Relaxed crystal structures

Ba4AlSbO8 (Cmmm), relaxed in r2SCAN:
{"group": "Cmmm", "cell": {"a": 5.702, "b": 13.235, "c": 5.696}, "sites": [["Ba", "4i", 0, 0.3522, 0], ["Ba", "4j", 0, 0.1441, 0.5], ["Al", "2a", 0, 0, 0], ["Sb", "2c", 0.5, 0, 0.5], ["O", "4i", 0, 0.1433, 0], ["O", "4j", 0, 0.3487, 0.5], ["O", "8o", 0.2513, 0, 0.2513]]}

BaAlBO4 (P63), relaxed in r2SCAN:
{"group": "P6_3", "cell": {"a": 4.934, "c": 8.439}, "sites": [["Ba", "2a", 0, 0, 0.25], ["Al", "2b", "1/3", "2/3", 0.0429], ["B", "2b", "1/3", "2/3", 0.4293], ["O", "2b", "1/3", "2/3", 0.2506], ["O", "6c", 0.6346, 0.6006, -0.0166]]}

BaAlBO4 (Pna21), relaxed in r2SCAN:
{"group": "Pna2_1", "cell": {"a": 8.263, "b": 8.591, "c": 4.975}, "sites": [["Ba", "4a", 0.4941, 0.7716, 0.25], ["Al", "4a", 0.3114, 0.4194, 0.2594], ["B", "4a", 0.1978, 0.0864, 0.2596], ["O", "4a", 0.0204, 0.0861, 0.2531], ["O", "4a", 0.2506, 0.2369, 0.3738], ["O", "4a", 0.2601, 0.9583, 0.4346], ["O", "4a", 0.2613, 0.0635, 0.9814]]}

BaAlBO4 (P21/c), relaxed in r2SCAN:
{"group": "P2_1/n", "cell": {"a": 4.956, "b": 8.248, "c": 8.619, "beta": 91.38}, "sites": [["Ba", "4e", 0.268, 0.4987, 0.7761], ["Al", "4e", 0.2557, 0.3085, 0.4285], ["B", "4e", 0.2608, 0.1943, 0.0974], ["O", "4e", 0.2576, 0.0169, 0.0861], ["O", "4e", 0.3732, 0.2364, 0.2528], ["O", "4e", 0.4368, 0.2675, 0.9763], ["O", "4e", 0.9817, 0.2573, 0.0769]]}

BaAlBO4 (P21/c), relaxed in r2SCAN:
{"group": "P2_1/n", "cell": {"a": 4.947, "b": 8.338, "c": 8.623, "beta": 89.48}, "sites": [["Ba", "2d", 0, 0, 0.5], ["Ba", "2b", 0.5, 0, 0], ["Al", "4e", -0.0072, 0.1976, 0.1631], ["B", "4e", -0.0066, 0.1902, 0.8272], ["O", "4e", 0.0063, 0.0116, 0.8288], ["O", "4e", 0.0995, 0.2565, 0.976], ["O", "4e", 0.156, 0.2465, 0.694], ["O", "4e", 0.7058, 0.2365, 0.8094]]}

BaAlBO4 (P3c1), relaxed in r2SCAN:
{"group": "P3c1", "cell": {"a": 4.935, "c": 16.866}, "sites": [["Ba", "2a", 0, 0, 0.125], ["Ba", "2a", 0, 0, 0.375], ["Al", "2b", "1/3", "2/3", 0.0214], ["Al", "2c", "2/3", "1/3", 0.2715], ["B", "2b", "1/3", "2/3", 0.2148], ["B", "2c", "2/3", "1/3", 0.4646], ["O", "2b", "1/3", "2/3", 0.1254], ["O", "2c", "2/3", "1/3", 0.3754], ["O", "6d", 0.6346, 0.6007, 0.9917], ["O", "6d", 0.3654, 0.3994, 0.2418]]}

Ba3SrAl8O16 (P312), relaxed in r2SCAN:
{"group": "P312", "cell": {"a": 5.177, "c": 17.695}, "sites": [["Sr", "1a", 0, 0, 0], ["Ba", "1b", 0, 0, 0.5], ["Ba", "2g", 0, 0, 0.2483], ["Al", "2h", "1/3", "2/3", 0.097], ["Al", "2i", "2/3", "1/3", 0.1492], ["Al", "2i", "2/3", "1/3", 0.3466], ["Al", "2h", "1/3", "2/3", 0.4014], ["O", "1c", "1/3", "2/3", 0], ["O", "1d", "1/3", "2/3", 0.5], ["O", "2i", "2/3", "1/3", 0.2479], ["O", "6l", 0.654, 0.0013, 0.1223], ["O", "6l", 0.352, 0, 0.374]]}

BaAlBO4 (Pnma), relaxed in r2SCAN:
{"group": "Pnma", "cell": {"a": 6.49, "b": 5.876, "c": 8.712}, "sites": [["Ba", "4c", 0.0215, 0.25, 0.3711], ["Al", "4a", 0, 0, 0], ["B", "4c", 0.2638, 0.25, 0.7389], ["O", "4c", 0.9102, 0.25, 0.0967], ["O", "4c", 0.1956, 0.25, 0.8913], ["O", "8d", 0.2988, 0.0472, 0.6641]]}

BaAlBO4 (I-4), relaxed in r2SCAN:
{"group": "I-4", "cell": {"a": 5.157, "c": 7.124}, "sites": [["Ba", "2b", 0, 0, 0.5], ["B", "2a", 0, 0, 0], ["Al", "2c", 0, 0.5, 0.25], ["O", "8g", 0.0706, 0.2247, 0.1199]]}
